Relaxed structures: NaTlIn2C2

In NaTlIn2C2, one Tl atom in 4 was replaced by Zn, Cd or Pb. All runs used one cell of 24 atoms, in which the atoms and the lattice relaxed.

NaTlIn2C2 (P-6m2), relaxed in PBEsol:
{"group": "P-6m2", "cell": {"a": 3.715, "c": 9.916}, "sites": [["C", "2i", "2/3", "1/3", 0.2928], ["In", "2g", 0, 0, 0.2605], ["Na", "1d", "1/3", "2/3", 0.5], ["Tl", "1c", "1/3", "2/3", 0]]}

Zn substituting for Tl in NaTlIn2C2 (P-6m2), 1 in 4, relaxed in PBEsol:
{"group": "P-6m2", "cell": {"a": 7.383, "c": 9.935}, "sites": [["C", "2i", "2/3", "1/3", 0.2717], ["C", "6n", 0.167, 0.3341, 0.299], ["In", "2h", "1/3", "2/3", 0.2625], ["In", "6n", 0.3272, 0.1636, 0.2537], ["Na", "1b", 0, 0, 0.5], ["Na", "3k", 0.0043, 0.5022, 0.5], ["Tl", "3j", 0.0024, 0.5012, 0], ["Zn", "1a", 0, 0, 0]]}

Cd substituting for Tl in NaTlIn2C2 (P-6m2), 1 in 4, relaxed in PBEsol:
{"group": "P-6m2", "cell": {"a": 7.387, "c": 10.009}, "sites": [["C", "2i", "2/3", "1/3", 0.2669], ["C", "6n", 0.1673, 0.3345, 0.3015], ["Cd", "1a", 0, 0, 0], ["In", "2h", "1/3", "2/3", 0.2611], ["In", "6n", 0.3276, 0.1638, 0.2563], ["Na", "1b", 0, 0, 0.5], ["Na", "3k", 0.0104, 0.5052, 0.5], ["Tl", "3j", 0, 0.5, 0]]}

Pb substituting for Tl in NaTlIn2C2 (P-6m2), 1 in 4, relaxed in PBEsol:
{"group": "P-6m2", "cell": {"a": 7.445, "c": 9.809}, "sites": [["C", "2i", "2/3", "1/3", 0.2919], ["C", "6n", 0.1665, 0.333, 0.2948], ["In", "2h", "1/3", "2/3", 0.26], ["In", "6n", 0.3337, 0.1669, 0.2603], ["Na", "1b", 0, 0, 0.5], ["Na", "3k", 0.5002, 0.0004, 0.5], ["Pb", "1a", 0, 0, 0], ["Tl", "3j", 0.5004, 0.0007, 0]]}
